Relaxed structures: Fm-3m Na2S(111) on Fm-3m Be2C(111)

3 cells of Na2S(111) on 7 of Be2C(111), with [11-2] along [2-31]; the film is strained by +2.0% and +2.0% in the plane and −1.1% along its normal. The learned potential PET-MAD placed the film on the substrate, for up to three pairs of terminations. DFT then relaxed up to 6 Å on each side of the interface, with the rest of the substrate held and the rest of the film rigid, and the same atoms of each slab alone.

The interface (112 Be, 56 C, 30 Na and 15 S atoms), relaxed in r2SCAN+rVV10:
213
Lattice="-1.5291 7.9457 0 -6.1166 -5.2971 0 0 0 50.4" pbc="T T F"
Be -6.116 -1.764 6.673
Be -3.058 -1.764 6.673
Be -4.587 0.885 6.673
Be -1.529 0.885 6.673
Be -6.116 3.534 6.673
Be -3.058 3.534 6.673
Be -1.529 6.182 6.673
C -6.115 -3.531 7.145
C -4.586 -0.882 7.145
C -1.528 -0.882 7.145
C -6.115 1.767 7.145
C -3.057 1.767 7.145
C -4.586 4.415 7.145
C -1.528 4.415 7.145
Be -6.116 -5.296 7.767
Be -4.586 -2.647 7.767
Be -6.115 0.002 7.767
Be -3.057 0.001 7.767
Be -4.586 2.65 7.767
Be -1.528 2.65 7.767
Be -3.057 5.299 7.767
Be -6.115 -3.53 9.022
Be -4.586 -0.882 9.022
Be -1.528 -0.882 9.022
Be -6.115 1.767 9.022
Be -3.057 1.767 9.022
Be -4.586 4.415 9.022
Be -1.528 4.415 9.022
C -4.587 -2.648 9.658
C -6.116 0.001 9.658
C -3.058 0.001 9.658
C 0 0.001 9.658
C -4.587 2.649 9.658
C -1.529 2.649 9.658
C -3.058 5.298 9.658
Be -6.116 -1.765 10.267
Be -3.058 -1.765 10.267
Be -4.587 0.883 10.267
Be -1.529 0.883 10.267
Be -6.116 3.532 10.267
Be -3.058 3.532 10.267
Be -1.529 6.181 10.267
Be -4.587 -2.649 11.509
Be -6.117 0 11.509
Be -3.058 0 11.509
Be 0 0 11.509
Be -4.587 2.649 11.509
Be -1.529 2.649 11.509
Be -3.058 5.297 11.509
C -6.117 -1.766 12.133
C -3.058 -1.766 12.133
C -4.587 0.883 12.133
C -1.529 0.883 12.133
C -6.117 3.531 12.133
C -3.058 3.531 12.133
C -1.529 6.18 12.133
Be -6.117 -3.531 12.758
Be -4.587 -0.883 12.758
Be -1.529 -0.883 12.758
Be -6.117 1.766 12.758
Be -3.058 1.766 12.758
Be -4.587 4.414 12.758
Be -1.529 4.414 12.758
Be -6.117 -1.766 14.006
Be -3.058 -1.766 14.006
Be -4.587 0.883 14.006
Be -1.529 0.883 14.006
Be -6.117 3.531 14.006
Be -3.058 3.531 14.006
Be -1.529 6.18 14.006
C -6.117 -3.531 14.63
C -4.587 -0.883 14.63
C -1.529 -0.883 14.63
C -6.117 1.766 14.63
C -3.058 1.766 14.63
C -4.587 4.414 14.63
C -1.529 4.414 14.63
Be -4.587 -2.649 15.255
Be -6.117 0 15.255
Be -3.058 0 15.255
Be 0 0 15.255
Be -4.587 2.649 15.255
Be -1.529 2.649 15.255
Be -3.058 5.297 15.255
Be -6.117 -3.531 16.503
Be -4.587 -0.883 16.503
Be -1.529 -0.883 16.503
Be -6.117 1.766 16.503
Be -3.058 1.766 16.503
Be -4.587 4.414 16.503
Be -1.529 4.414 16.503
C -4.587 -2.649 17.128
C -6.117 0 17.128
C -3.058 0 17.128
C 0 0 17.128
C -4.587 2.649 17.128
C -1.529 2.649 17.128
C -3.058 5.297 17.128
Be -6.117 -1.766 17.752
Be -3.058 -1.766 17.752
Be -4.587 0.883 17.752
Be -1.529 0.883 17.752
Be -6.117 3.531 17.752
Be -3.058 3.531 17.752
Be -1.529 6.18 17.752
Be -4.587 -2.649 19
Be -6.117 0 19
Be -3.058 0 19
Be 0 0 19
Be -4.587 2.649 19
Be -1.529 2.649 19
Be -3.058 5.297 19
C -6.117 -1.766 19.625
C -3.058 -1.766 19.625
C -4.587 0.883 19.625
C -1.529 0.883 19.625
C -6.117 3.531 19.625
C -3.058 3.531 19.625
C -1.529 6.18 19.625
Be -6.117 -3.531 20.249
Be -4.587 -0.883 20.249
Be -1.529 -0.883 20.249
Be -6.117 1.766 20.249
Be -3.058 1.766 20.249
Be -4.587 4.414 20.249
Be -1.529 4.414 20.249
Be -6.115 -1.771 21.496
Be -3.054 -1.762 21.496
Be -4.592 0.885 21.496
Be -1.535 0.889 21.491
Be -6.108 3.534 21.491
Be -3.058 3.532 21.495
Be -1.531 6.172 21.491
C -6.111 -3.524 22.106
C -4.587 -0.883 22.133
C -1.538 -0.882 22.107
C -6.113 1.757 22.107
C -3.059 1.772 22.124
C -4.581 4.412 22.125
C -1.534 4.41 22.124
Be -4.56 -2.656 22.737
Be -6.135 -0.02 22.737
Be -3.065 0.026 22.737
Be 0 -0.001 22.698
Be -4.584 2.651 22.74
Be -1.532 2.65 22.739
Be -3.058 5.293 22.74
Be -6.102 -3.525 23.971
Be -4.586 -0.883 24.024
Be -1.541 -0.875 23.972
Be -6.117 1.75 23.973
Be -3.065 1.832 24.062
Be -4.525 4.387 24.065
Be -1.582 4.375 24.063
C 0 0 24.54
C -4.574 -2.664 24.662
C -6.135 -0.005 24.664
C -3.051 0.018 24.662
C -4.606 2.637 24.659
C -1.509 2.637 24.655
C -3.057 5.319 24.658
Be -1.479 0.884 25.018
Be -6.141 3.487 25.023
Be -1.555 6.223 25.025
Be -6.107 -1.79 25.114
Be -3.042 -1.747 25.116
Be -4.609 0.886 25.116
Be -3.054 3.529 25.479
Na -4.118 -3.441 27.435
Na -6.991 -0.005 27.435
Na -2.584 0.764 27.438
S -3.038 3.521 27.869
S -4.564 -0.894 28.338
S -7.622 2.637 28.287
Na -6.618 -2.687 29.101
Na -5.089 1.783 29.102
Na -3.513 6.168 29.102
Na -4.562 -0.895 31.047
Na -7.62 2.637 31.026
Na -3.034 3.52 30.95
S -5.05 1.777 31.891
S -0.516 2.645 31.89
S -3.535 6.138 31.891
Na -7.111 -0.012 32.806
Na -2.523 0.871 32.806
Na -5.582 4.403 32.806
Na -6.601 -2.66 34.686
Na -5.072 1.754 34.686
Na -3.543 6.168 34.686
S -7.111 -0.011 35.595
S -2.523 0.872 35.595
S -5.582 4.403 35.595
Na -4.562 -0.894 36.505
Na -7.621 2.637 36.505
Na -3.033 3.52 36.505
Na -7.111 -0.011 38.386
Na -2.524 0.871 38.386
Na -5.582 4.403 38.386
S -4.562 -0.894 39.295
S -7.621 2.637 39.295
S -3.033 3.52 39.295
Na -6.608 -2.664 40.201
Na -5.079 1.751 40.201
Na -3.55 6.165 40.201
Na -4.553 -0.888 42.063
Na -7.611 2.643 42.063
Na -3.023 3.526 42.063
S -6.595 -2.659 43.017
S -5.066 1.756 43.017
S -3.537 6.17 43.017
Na -7.107 -0.011 43.83
Na -2.52 0.872 43.83
Na -5.578 4.403 43.83

The strained slab of Fm-3m Na2S(111) alone (30 Na and 15 S atoms), relaxed in r2SCAN+rVV10:
45
Lattice="-1.5291 7.9457 0 -6.1166 -5.2971 0 0 0 30.24" pbc="T T F"
Na -7.11 -0.017 6.904
Na -2.524 0.872 6.903
Na -5.588 4.402 6.904
S -4.563 -0.897 7.71
S -7.622 2.635 7.708
S -3.034 3.517 7.706
Na -3.543 6.167 8.646
Na -6.603 -2.666 8.655
Na -5.07 1.752 8.652
Na -4.559 -0.896 10.514
Na -7.617 2.63 10.511
Na -3.029 3.52 10.515
S -6.597 -2.662 11.421
S -5.067 1.753 11.42
S -3.537 6.171 11.42
Na -7.105 -0.011 12.313
Na -2.518 0.872 12.313
Na -5.576 4.403 12.313
Na -6.595 -2.659 14.193
Na -5.066 1.755 14.193
Na -3.537 6.169 14.193
S -7.105 -0.011 15.103
S -2.517 0.872 15.103
S -5.576 4.404 15.103
Na -4.556 -0.894 16.012
Na -7.615 2.638 16.012
Na -3.027 3.521 16.012
Na -7.105 -0.011 17.893
Na -2.518 0.872 17.893
Na -5.576 4.403 17.893
S -4.556 -0.893 18.802
S -7.615 2.638 18.802
S -3.027 3.521 18.802
Na -6.602 -2.663 19.708
Na -5.073 1.751 19.708
Na -3.543 6.166 19.708
Na -4.547 -0.887 21.571
Na -7.605 2.644 21.571
Na -3.018 3.527 21.571
S -6.589 -2.658 22.524
S -5.06 1.756 22.524
S -3.531 6.17 22.524
Na -7.101 -0.01 23.337
Na -2.514 0.873 23.337
Na -5.572 4.404 23.337
